Relaxed structures from a DFT study of the asymmetric 46.4° grain boundary (12 -11 5)/(16 -3 -5) (Σ29) in CsCl-type NiAl

They can include metastable forms and reference structures, such as a clean host or a free molecule. Learned potentials proposed many of the starting structures, and made any amorphous part.

A form of the boundary (178 Al and 178 Ni atoms), relaxed in r2SCAN:
356
Lattice="8.5913 0 0.0051 -3.8183 16.256 0.0104 3.1871 -4.8893 30.4556" pbc="T T T"
Al 4.296 0 0
Al 1.382 2.854 0.147
Al 7.205 5.737 0.231
Ni 3.76 10.981 0.254
Ni 1.027 13.85 0.294
Ni 1.883 0.467 0.53
Al 4.266 8.569 0.562
Ni 7.582 3.295 0.653
Al 1.401 11.424 0.716
Ni 4.831 6.165 0.761
Al -1.363 14.33 0.793
Al 8.081 0.882 1.061
Ni 1.855 9.024 1.091
Al 5.213 3.735 1.174
Ni -0.985 11.878 1.197
Al 2.425 6.628 1.283
Ni 4.875 14.74 1.307
Ni 5.683 1.343 1.588
Ni 2.838 4.187 1.619
Al -0.525 9.464 1.624
Ni 0.055 7.075 1.739
Al 5.24 12.323 1.717
Al 2.454 15.226 1.818
Al 3.306 1.786 2.073
Al 0.459 4.653 2.093
Ni 5.651 9.94 2.133
Ni 2.874 12.771 2.184
Al 6.208 7.56 2.326
Ni 0.073 15.691 2.364
Ni 0.892 2.271 2.494
Ni 6.678 5.133 2.509
Al 3.274 10.359 2.608
Al 0.494 13.241 2.612
Al 1.439 -0.114 2.884
Ni 3.795 7.994 2.934
Al 7.111 2.684 3.028
Al 4.267 5.55 3.105
Ni 0.904 10.83 3.1
Ni -1.866 13.708 3.083
Al 1.369 8.42 3.472
Ni 7.64 0.309 3.601
Ni 4.71 3.074 3.61
Ni 1.906 5.95 3.567
Al -1.486 11.224 3.587
Al 4.331 14.169 3.633
Al 2.335 3.56 3.985
Al -0.465 6.495 3.995
Ni 1.961 14.535 4.028
Al 5.306 0.722 4.058
Ni 4.667 11.685 4.109
Ni -1.005 8.842 4.248
Ni -0.095 4.088 4.423
Ni 2.93 1.21 4.541
Ni 5.646 6.961 4.541
Al 5.219 9.322 4.603
Al 2.309 12.135 4.638
Al -0.491 15.117 4.608
Al 6.119 4.602 4.802
Al 0.572 1.698 4.901
Ni -0.091 12.727 4.856
Ni 2.842 9.746 4.983
Ni 0.954 -0.713 5.215
Al 3.209 7.356 5.216
Ni 3.705 4.898 5.414
Al -2.452 13.093 5.357
Ni 6.883 2.295 5.469
Al 0.52 10.305 5.503
Al 1.274 5.299 5.841
Ni 3.736 13.584 5.845
Ni 0.895 7.902 6.021
Ni -1.779 10.752 6.02
Al 4.543 2.511 6.066
Ni 7.455 6.207 6.137
Al 7.137 -0.026 6.208
Al 1.37 14.202 6.232
Ni 2.173 2.894 6.394
Al 4.409 11.118 6.524
Al 5.087 6.393 6.784
Ni -1.068 14.455 6.77
Al 6.887 8.422 6.891
Ni 0.411 12.248 7.142
Ni 4.624 0.153 7.195
Al 6.889 4.216 7.199
Ni 4.212 8.701 7.17
Al 2.139 0.473 7.382
Ni 2.684 6.372 7.352
Ni 2.222 10.391 7.36
Al 5.154 14.609 7.387
Al 0.062 2.302 7.467
Ni 4.42 4.292 7.792
Al -1.81 12.402 7.838
Ni 6.266 2.056 7.984
Al 0.241 6.382 7.988
Ni 2.778 14.56 8.019
Al -0.044 10.225 8.18
Al 2.042 4.253 8.368
Al 2.053 8.308 8.548
Ni 6.125 10.209 8.535
Ni 4.425 12.508 8.458
Ni 6.514 6.159 8.649
Al 0.295 14.375 8.632
Ni 8.301 0.223 8.699
Al 3.939 2.128 8.746
Al 2.068 12.314 8.899
Ni -0.288 4.164 9.154
Al 4.046 6.216 9.264
Al 3.866 10.211 9.315
Ni -2.099 14.345 9.301
Al 5.887 0.111 9.36
Ni 1.554 2.06 9.388
Ni -0.423 8.214 9.386
Al 5.888 4.057 9.718
Ni -0.271 12.238 9.742
Ni 3.429 0.075 9.92
Ni 1.686 6.178 9.894
Al 5.795 8.188 9.86
Al 4.086 14.335 9.969
Ni 1.523 10.153 10.102
Al 7.774 2.045 10.188
Ni 3.515 4.016 10.346
Al 5.886 12.164 10.357
Al 7.867 6.089 10.606
Ni 1.712 14.203 10.554
Al 1.125 0.013 10.7
Ni 3.435 8.124 10.705
Ni 5.386 1.97 10.841
Al -0.882 10.123 10.815
Ni 3.495 12.115 10.971
Al 1.162 3.983 11.055
Ni 5.479 6.072 11.183
Al -0.712 14.184 11.233
Ni 7.319 -0.05 11.407
Al 1.078 8.065 11.354
Ni 5.308 10.036 11.408
Al 3.013 1.922 11.505
Ni 7.356 3.944 11.721
Al 1.139 12.069 11.692
Al 3.071 5.964 11.883
Ni 5.505 14.112 11.898
Al 4.925 -0.13 12.017
Ni 7.272 8.023 12.012
Ni 0.632 1.875 12.236
Al 2.979 10.017 12.17
Ni -1.251 12.035 12.343
Al 4.958 3.899 12.368
Ni 0.703 5.911 12.551
Al 3.079 14.038 12.558
Ni 2.559 -0.175 12.735
Al 4.908 7.952 12.683
Al 6.843 1.833 12.897
Ni 0.593 9.956 12.853
Ni 2.586 3.829 13.042
Al 4.937 11.954 13.006
Al 6.872 5.868 13.214
Ni 0.694 13.998 13.206
Al 8.769 -0.247 13.405
Ni 2.526 7.879 13.38
Ni 4.454 1.766 13.547
Al 6.804 9.911 13.505
Al 0.194 3.787 13.74
Ni 2.558 11.913 13.703
Ni 4.49 5.815 13.867
Al -1.71 13.935 13.897
Ni 6.375 -0.305 14.049
Al 0.144 7.826 14.036
Al 2.093 1.718 14.245
Ni 4.425 9.846 14.201
Ni 6.395 3.741 14.396
Al 0.168 11.868 14.381
Ni 4.488 13.866 14.541
Al 2.092 5.74 14.566
Al 4 -0.358 14.736
Ni 6.349 7.778 14.688
Ni 8.309 1.657 14.921
Al 2.056 9.789 14.884
Ni 6.366 11.803 15.035
Al 4.008 3.678 15.066
Al 5.898 -2.433 15.229
Ni -0.306 5.695 15.229
Ni 1.613 -0.413 15.422
Al 3.971 7.712 15.392
Ni -0.331 9.733 15.536
Al 5.922 1.602 15.574
Al 3.978 11.749 15.722
Ni 1.63 3.612 15.77
Ni 3.49 -2.475 15.916
Al 5.886 5.651 15.892
Al 7.811 -0.477 16.076
Ni 1.583 7.65 16.062
Al 5.886 9.673 16.213
Ni 3.553 1.545 16.256
Al 7.834 3.565 16.421
Ni 1.603 11.695 16.409
Al 9.688 -2.545 16.561
Ni 3.489 5.575 16.591
Al 7.784 7.604 16.718
Ni 5.42 -0.522 16.755
Ni 3.524 9.624 16.911
Al 1.175 1.479 16.953
Ni 5.453 3.511 17.077
Al -0.791 11.637 17.052
Al 1.107 5.523 17.244
Ni 7.285 -2.607 17.252
Ni 5.393 7.561 17.416
Al 3.042 -0.564 17.452
Ni 7.386 1.434 17.605
Al 1.135 9.557 17.56
Ni 5.42 11.565 17.723
Al 3.07 3.438 17.774
Al 4.9 -2.648 17.9
Ni 7.275 5.479 17.907
Ni 9.23 -0.644 18.114
Al 3.021 7.492 18.089
Ni 7.347 9.515 18.222
Al 4.999 1.374 18.287
Ni 0.707 3.367 18.446
Al 3.053 11.52 18.441
Ni 2.474 -2.721 18.56
Al 4.907 5.427 18.574
Ni 0.622 7.446 18.737
Al 6.839 -0.679 18.765
Ni 2.67 1.355 19.05
Al 4.965 9.468 18.953
Al 6.9 3.325 19.104
Ni 0.66 11.441 19.05
Al 8.69 -2.793 19.225
Ni 2.499 5.319 19.275
Al 6.816 7.407 19.403
Ni 4.483 -0.725 19.487
Al 8.86 1.268 19.643
Ni 2.593 9.421 19.616
Ni 4.543 3.267 19.752
Al 6.853 11.378 19.758
Ni 6.267 -2.812 19.904
Al 0.112 5.302 19.851
Al 2.092 -0.774 20.1
Ni 4.463 7.375 20.111
Al 0.205 9.345 20.27
Ni 6.455 1.237 20.356
Al 3.893 -2.944 20.488
Ni 4.549 11.315 20.538
Al 2.183 3.202 20.598
Ni 6.293 5.212 20.563
Ni 8.249 -0.848 20.715
Al 2.09 7.334 20.739
Al 4.112 1.18 21.143
Ni 8.401 3.176 21.072
Ni 6.424 9.33 21.07
Al 2.092 11.279 21.098
Ni 10.077 -2.954 21.157
Al 3.933 5.174 21.194
Ni 8.267 7.226 21.304
Al 5.91 -0.923 21.558
Al 4.04 9.263 21.712
Al 7.684 -2.984 21.825
Ni 1.464 5.231 21.808
Ni -0.323 11.167 21.758
Ni 1.853 1.182 21.922
Al 5.925 3.083 21.91
Ni 3.554 -1.118 22
Al 5.936 7.138 22.089
Al 8.022 1.166 22.277
Ni 5.201 -3.17 22.438
Al 7.738 5.009 22.469
Ni 1.712 9.334 22.473
Al 9.789 -1.011 22.62
Ni 3.558 7.098 22.666
Al 7.916 9.089 22.99
Al 2.825 -3.218 23.071
Ni 5.757 0.999 23.098
Ni 5.295 5.019 23.106
Al 5.839 10.917 23.075
Ni 7.568 -0.858 23.315
Ni 3.766 2.69 23.287
Al 1.089 7.175 23.258
Ni 3.355 11.238 23.262
Al 1.091 2.968 23.567
Ni 9.047 -3.065 23.687
Al 2.891 4.997 23.674
Al 3.57 0.272 23.933
Ni 5.806 8.496 24.063
Al 6.608 -2.812 24.225
Al 0.841 11.417 24.249
Ni 0.523 5.183 24.32
Ni 9.757 0.638 24.437
Ni 7.083 3.489 24.436
Al 3.435 8.879 24.392
Ni 4.242 -2.193 24.612
Al 6.704 6.091 24.616
Al 7.458 1.086 24.955
Ni 4.273 6.493 25.043
Ni 1.096 9.095 24.989
Al 10.43 -1.703 25.1
Al 4.77 4.034 25.242
Ni 7.024 12.103 25.243
Ni 5.137 1.644 25.475
Ni 8.069 -1.337 25.601
Al 7.406 9.693 25.557
Al 1.859 6.789 25.656
Al 8.469 -3.727 25.85
Al 5.67 -0.745 25.819
Al 2.759 2.069 25.854
Ni 2.332 4.43 25.916
Ni 5.049 10.181 25.917
Ni 8.073 7.302 26.034
Ni 8.983 2.548 26.21
Ni 3.312 -0.295 26.348
Ni 6.018 -3.145 26.429
Al 2.672 10.669 26.399
Al 8.443 4.895 26.463
Al 5.644 7.83 26.473
Al 3.647 -2.779 26.824
Ni 3.268 8.316 26.847
Al 9.464 0.167 26.87
Ni 6.072 5.441 26.89
Ni 0.338 11.081 26.857
Al 6.609 2.97 26.986
Ni 9.844 -2.317 27.375
Ni 7.075 0.56 27.357
Al 3.711 5.84 27.352
Al 0.867 8.706 27.43
Ni 4.183 3.397 27.523
Al 6.54 11.505 27.573
Al 7.484 -1.85 27.846
Al 4.704 1.031 27.85
Ni 1.3 6.257 27.948
Ni 7.086 9.12 27.964
Ni 7.905 -4.3 28.094
Al 1.77 3.831 28.132
Ni 5.104 -1.381 28.274
Ni 2.328 1.451 28.325
Al 7.52 6.737 28.364
Al 4.672 9.605 28.385
Al 5.524 -3.836 28.64
Al 2.738 -0.932 28.741
Ni 7.923 4.316 28.718
Al 8.504 1.927 28.833
Ni 5.141 7.204 28.838
Ni 2.295 10.048 28.869
Ni 3.103 -3.35 29.15
Al 5.554 4.762 29.174
Ni 8.963 -0.487 29.26
Al 2.766 7.655 29.284
Ni 6.123 2.366 29.366
Al -0.103 10.509 29.396
Al 9.341 -2.939 29.665
Al 6.578 -0.034 29.741
Ni 3.147 5.225 29.696
Ni 0.397 8.096 29.805
Al 3.712 2.822 29.895
Ni 6.095 10.924 29.927
Ni 6.951 -2.46 30.164
Ni 4.218 0.409 30.203
Al 0.774 5.654 30.226
Al 6.596 8.537 30.31
Ni 1.278 3.239 30.456

A form of the boundary (178 Al and 178 Ni atoms), relaxed in r2SCAN:
356
Lattice="8.5913 0 0.0052 -3.8183 16.256 0.0045 3.1884 -4.8801 30.4566" pbc="T T T"
Al 4.296 0 0
Ni -1.909 8.128 0
Al 1.382 2.854 0.147
Al 7.205 5.737 0.231
Ni 3.76 10.982 0.254
Ni 1.027 13.85 0.294
Ni 1.883 0.467 0.53
Al 4.266 8.569 0.562
Ni 7.582 3.294 0.653
Al 1.401 11.424 0.716
Ni 4.832 6.166 0.762
Al -1.363 14.33 0.793
Al 8.081 0.882 1.061
Ni 1.855 9.024 1.091
Al 5.213 3.736 1.174
Ni -0.985 11.877 1.197
Al 2.425 6.628 1.283
Ni 4.875 14.74 1.308
Ni 5.683 1.343 1.588
Ni 2.838 4.186 1.619
Al -0.525 9.464 1.624
Ni 0.055 7.075 1.74
Al 5.24 12.323 1.717
Al 2.454 15.226 1.818
Al 3.306 1.785 2.073
Al 0.459 4.653 2.093
Ni 5.65 9.94 2.133
Ni 2.874 12.771 2.184
Al 6.208 7.56 2.326
Ni 0.074 15.691 2.364
Ni 0.892 2.271 2.493
Ni 6.679 5.134 2.51
Al 3.274 10.359 2.607
Al 0.494 13.24 2.612
Al 1.439 -0.114 2.884
Ni 3.796 7.994 2.934
Al 7.112 2.685 3.028
Al 4.267 5.55 3.105
Ni 0.904 10.83 3.1
Ni -1.866 13.708 3.083
Al 1.37 8.42 3.471
Ni 7.641 0.309 3.6
Ni 4.71 3.074 3.61
Ni 1.907 5.949 3.567
Al -1.486 11.224 3.587
Al 4.331 14.169 3.634
Al 2.335 3.56 3.985
Al -0.464 6.495 3.995
Ni 1.961 14.534 4.028
Al 5.307 0.721 4.058
Ni 4.667 11.685 4.11
Ni -1.005 8.843 4.246
Ni -0.094 4.088 4.425
Ni 2.931 1.209 4.542
Ni 5.647 6.961 4.542
Al 5.219 9.321 4.603
Al 2.309 12.134 4.638
Al -0.49 15.117 4.608
Al 6.119 4.601 4.802
Al 0.573 1.697 4.9
Ni -0.091 12.727 4.856
Ni 2.841 9.745 4.982
Ni 0.955 -0.713 5.215
Al 3.209 7.356 5.216
Ni 3.705 4.897 5.414
Al -2.452 13.093 5.357
Ni 6.883 2.294 5.469
Al 0.52 10.305 5.502
Al 1.274 5.299 5.842
Ni 3.737 13.582 5.846
Ni 0.896 7.903 6.023
Ni -1.779 10.752 6.019
Al 4.544 2.511 6.066
Ni 7.456 6.206 6.137
Al 7.138 -0.027 6.207
Al 1.371 14.202 6.232
Ni 2.172 2.894 6.394
Al 4.409 11.117 6.524
Al 5.088 6.393 6.784
Ni -1.068 14.455 6.77
Al 6.888 8.422 6.889
Ni 0.412 12.248 7.142
Ni 4.624 0.153 7.195
Al 6.89 4.215 7.199
Ni 4.212 8.701 7.171
Al 2.14 0.474 7.381
Ni 2.685 6.371 7.352
Ni 2.222 10.39 7.359
Al 5.154 14.608 7.387
Al 0.063 2.301 7.467
Ni 4.421 4.292 7.792
Al -1.809 12.401 7.838
Ni 6.267 2.056 7.984
Al 0.241 6.381 7.988
Ni 2.778 14.56 8.019
Al -0.043 10.224 8.18
Al 2.043 4.252 8.368
Al 2.054 8.307 8.548
Ni 6.126 10.208 8.535
Ni 4.426 12.508 8.457
Ni 6.515 6.158 8.649
Al 0.295 14.374 8.632
Ni 8.301 0.223 8.699
Al 3.939 2.127 8.746
Al 2.069 12.313 8.899
Ni -0.288 4.163 9.154
Al 4.046 6.215 9.263
Al 3.867 10.21 9.314
Ni -2.099 14.344 9.301
Al 5.887 0.111 9.36
Ni 1.555 2.059 9.387
Ni -0.422 8.214 9.386
Al 5.889 4.056 9.718
Ni -0.27 12.237 9.742
Ni 3.429 0.074 9.918
Ni 1.686 6.177 9.894
Al 5.796 8.187 9.859
Al 4.086 14.334 9.969
Ni 1.524 10.152 10.101
Al 7.774 2.044 10.188
Ni 3.516 4.015 10.346
Al 5.887 12.164 10.357
Al 7.867 6.088 10.606
Ni 1.712 14.202 10.554
Al 1.125 0.012 10.7
Ni 3.435 8.123 10.705
Ni 5.386 1.969 10.841
Al -0.882 10.122 10.814
Ni 3.496 12.114 10.97
Al 1.163 3.983 11.055
Ni 5.48 6.071 11.182
Al -0.711 14.183 11.232
Ni 7.319 -0.051 11.408
Al 1.079 8.065 11.353
Ni 5.308 10.035 11.407
Al 3.014 1.921 11.504
Ni 7.357 3.944 11.721
Al 1.14 12.069 11.692
Al 3.072 5.963 11.883
Ni 5.505 14.111 11.897
Al 4.926 -0.131 12.016
Ni 7.272 8.023 12.011
Ni 0.632 1.874 12.235
Al 2.979 10.016 12.17
Ni -1.251 12.034 12.343
Al 4.959 3.898 12.368
Ni 0.704 5.91 12.55
Al 3.079 14.037 12.558
Ni 2.559 -0.176 12.735
Al 4.909 7.951 12.683
Al 6.844 1.833 12.897
Ni 0.593 9.956 12.852
Ni 2.587 3.828 13.042
Al 4.937 11.954 13.005
Al 6.872 5.867 13.214
Ni 0.694 13.997 13.205
Al 8.77 -0.247 13.405
Ni 2.526 7.878 13.38
Ni 4.455 1.765 13.546
Al 6.804 9.911 13.504
Al 0.195 3.786 13.74
Ni 2.559 11.912 13.702
Ni 4.491 5.814 13.866
Al -1.709 13.934 13.897
Ni 6.376 -0.305 14.048
Al 0.145 7.825 14.036
Al 2.093 1.717 14.245
Ni 4.426 9.845 14.201
Ni 6.396 3.74 14.396
Al 0.168 11.867 14.381
Ni 4.489 13.865 14.541
Al 2.093 5.739 14.565
Al 4.001 -0.359 14.735
Ni 6.349 7.778 14.687
Ni 8.31 1.656 14.921
Al 2.057 9.788 14.883
Ni 6.367 11.802 15.035
Al 4.009 3.677 15.065
Al 5.899 -2.434 15.228
Ni -0.306 5.694 15.228
Ni 1.613 -0.414 15.422
Al 3.971 7.711 15.391
Ni -0.33 9.732 15.536
Al 5.923 1.601 15.574
Al 3.979 11.748 15.721
Ni 1.631 3.611 15.77
Ni 3.491 -2.476 15.916
Al 5.887 5.65 15.891
Al 7.812 -0.478 16.076
Ni 1.584 7.649 16.061
Al 5.886 9.672 16.212
Ni 3.554 1.544 16.256
Al 7.835 3.564 16.421
Ni 1.604 11.694 16.409
Al 9.689 -2.546 16.56
Ni 3.489 5.575 16.59
Al 7.785 7.603 16.717
Ni 5.421 -0.523 16.755
Ni 3.525 9.624 16.911
Al 1.176 1.478 16.953
Ni 5.454 3.51 17.077
Al -0.79 11.636 17.052
Al 1.107 5.522 17.243
Ni 7.285 -2.608 17.251
Ni 5.393 7.56 17.415
Al 3.043 -0.565 17.452
Ni 7.387 1.433 17.604
Al 1.136 9.556 17.559
Ni 5.421 11.564 17.722
Al 3.071 3.437 17.774
Al 4.901 -2.648 17.899
Ni 7.276 5.479 17.906
Ni 9.23 -0.645 18.114
Al 3.021 7.491 18.089
Ni 7.347 9.514 18.222
Al 5 1.373 18.287
Ni 0.708 3.366 18.445
Al 3.054 11.519 18.44
Ni 2.474 -2.722 18.56
Al 4.908 5.426 18.574
Ni 0.622 7.445 18.736
Al 6.84 -0.68 18.765
Ni 2.671 1.354 19.05
Al 4.966 9.467 18.952
Ni 0.661 11.44 19.049
Al 6.901 3.324 19.103
Al 8.691 -2.794 19.225
Ni 2.5 5.318 19.274
Al 6.817 7.406 19.402
Ni 4.484 -0.726 19.487
Al 8.862 1.267 19.642
Ni 2.593 9.42 19.616
Ni 4.544 3.265 19.752
Al 6.854 11.377 19.757
Ni 6.268 -2.814 19.903
Al 0.112 5.3 19.851
Al 2.093 -0.775 20.1
Ni 4.464 7.374 20.111
Al 0.206 9.345 20.269
Ni 6.456 1.236 20.356
Al 3.894 -2.945 20.488
Ni 4.551 11.314 20.538
Al 2.184 3.201 20.598
Ni 6.294 5.211 20.563
Ni 8.25 -0.849 20.715
Al 2.091 7.333 20.739
Al 4.113 1.178 21.143
Ni 8.402 3.175 21.071
Ni 6.425 9.33 21.07
Al 2.093 11.278 21.097
Ni 10.079 -2.955 21.156
Al 3.934 5.173 21.193
Ni 8.267 7.226 21.303
Al 5.911 -0.925 21.558
Al 4.041 9.261 21.711
Al 7.684 -2.985 21.825
Ni 1.465 5.231 21.808
Ni -0.321 11.166 21.758
Ni 1.854 1.181 21.922
Al 5.926 3.082 21.909
Ni 3.554 -1.119 21.999
Al 5.936 7.137 22.089
Al 8.023 1.165 22.277
Ni 5.201 -3.171 22.438
Al 7.739 5.008 22.468
Ni 1.713 9.333 22.472
Al 9.789 -1.012 22.619
Ni 3.558 7.097 22.665
Al 7.917 9.087 22.99
Al 2.826 -3.22 23.07
Ni 5.758 0.998 23.098
Ni 5.295 5.017 23.105
Al 5.84 10.915 23.076
Ni 7.568 -0.859 23.315
Ni 3.768 2.688 23.286
Al 1.09 7.173 23.258
Ni 3.356 11.236 23.262
Al 1.092 2.967 23.568
Ni 9.048 -3.067 23.686
Al 2.892 4.996 23.673
Al 3.571 0.271 23.933
Ni 5.808 8.495 24.063
Al 6.609 -2.813 24.224
Al 0.842 11.416 24.25
Ni 0.524 5.182 24.319
Ni 9.759 0.637 24.437
Ni 7.084 3.486 24.434
Al 3.436 8.877 24.391
Ni 4.243 -2.194 24.611
Al 6.706 6.089 24.615
Al 7.46 1.084 24.955
Ni 4.275 6.491 25.042
Ni 1.097 9.094 24.988
Al 10.432 -1.704 25.099
Al 4.771 4.033 25.241
Ni 7.025 12.102 25.242
Ni 5.138 1.643 25.474
Ni 8.071 -1.338 25.601
Al 7.407 9.691 25.557
Al 1.861 6.787 25.655
Al 8.47 -3.728 25.849
Al 5.671 -0.746 25.818
Al 2.761 2.067 25.854
Ni 2.333 4.428 25.915
Ni 5.049 10.18 25.914
Ni 8.074 7.301 26.032
Ni 8.985 2.546 26.211
Ni 3.313 -0.296 26.347
Ni 6.019 -3.146 26.429
Al 2.673 10.667 26.399
Al 8.444 4.893 26.461
Al 5.645 7.829 26.472
Al 3.648 -2.78 26.823
Ni 3.269 8.315 26.847
Al 9.466 0.165 26.87
Ni 6.073 5.439 26.89
Ni 0.339 11.08 26.857
Al 6.61 2.969 26.985
Ni 9.846 -2.319 27.374
Ni 7.076 0.559 27.356
Al 3.713 5.839 27.351
Al 0.868 8.704 27.429
Ni 4.184 3.395 27.522
Al 6.541 11.503 27.572
Al 7.486 -1.852 27.845
Al 4.706 1.03 27.849
Ni 1.301 6.255 27.947
Ni 7.088 9.118 27.964
Ni 7.906 -4.302 28.093
Al 1.772 3.829 28.131
Ni 5.106 -1.383 28.273
Ni 2.329 1.449 28.324
Al 7.521 6.736 28.363
Al 4.674 9.603 28.384
Al 5.525 -3.837 28.639
Al 2.74 -0.934 28.74
Ni 7.925 4.314 28.717
Al 8.505 1.925 28.833
Ni 5.142 7.203 28.837
Ni 2.297 10.046 28.869
Ni 3.105 -3.352 29.149
Al 5.555 4.76 29.174
Ni 8.965 -0.489 29.26
Al 2.767 7.653 29.283
Ni 6.125 2.365 29.366
Al -0.101 10.507 29.396
Al 9.343 -2.941 29.664
Al 6.579 -0.036 29.741
Ni 3.148 5.223 29.695
Ni 0.398 8.094 29.804
Al 3.714 2.82 29.895
Ni 6.097 10.922 29.926
Ni 6.953 -2.462 30.163
Ni 4.22 0.407 30.202
Al 0.775 5.652 30.225
Al 6.598 8.535 30.31
